Relaxed crystal structures

Hf3Co2In3 (P-62m), relaxed in r2SCAN:
{"group": "P-62m", "cell": {"a": 7.269, "c": 3.244}, "sites": [["Hf", "3f", 0.4238, 0, 0], ["Co", "2d", "1/3", "2/3", 0.5], ["In", "3g", 0.765, 0, 0.5]]}

Hf3Co2In3 (Cmcm), relaxed in r2SCAN:
{"group": "Cmcm", "cell": {"a": 3.369, "b": 11.518, "c": 16.022}, "sites": [["Hf", "8f", 0, 0.4431, 0.0969], ["Hf", "4c", 0, 0.2286, 0.25], ["Co", "8f", 0, 0.7903, 0.131], ["In", "8f", 0, 0.1569, 0.0493], ["In", "4c", 0, 0.957, 0.25]]}

Hf4PdCu (Cmmm), relaxed in r2SCAN:
{"group": "Cmmm", "cell": {"a": 4.497, "b": 11.265, "c": 4.492}, "sites": [["Hf", "4i", 0, 0.3431, 0], ["Hf", "4j", 0, 0.1587, 0.5], ["Pd", "2a", 0, 0, 0], ["Cu", "2c", 0.5, 0, 0.5]]}

Hf3Cu2Ga3 (Cmcm), relaxed in r2SCAN:
{"group": "Cmcm", "cell": {"a": 3.996, "b": 9.938, "c": 13.331}, "sites": [["Hf", "4c", 0, 0.1427, 0.25], ["Hf", "8f", 0, 0.4256, 0.1193], ["Cu", "8f", 0, 0.2848, 0.5982], ["Ga", "4c", 0, 0.8536, 0.25], ["Ga", "8f", 0, 0.1143, 0.0403]]}

HfVAs (Pnma), relaxed in r2SCAN:
{"group": "Pnma", "cell": {"a": 6.738, "b": 3.561, "c": 8.078}, "sites": [["Hf", "4c", 0.0442, 0.25, 0.1672], ["V", "4c", 0.1279, 0.25, 0.5584], ["As", "4c", 0.2567, 0.25, 0.861]]}
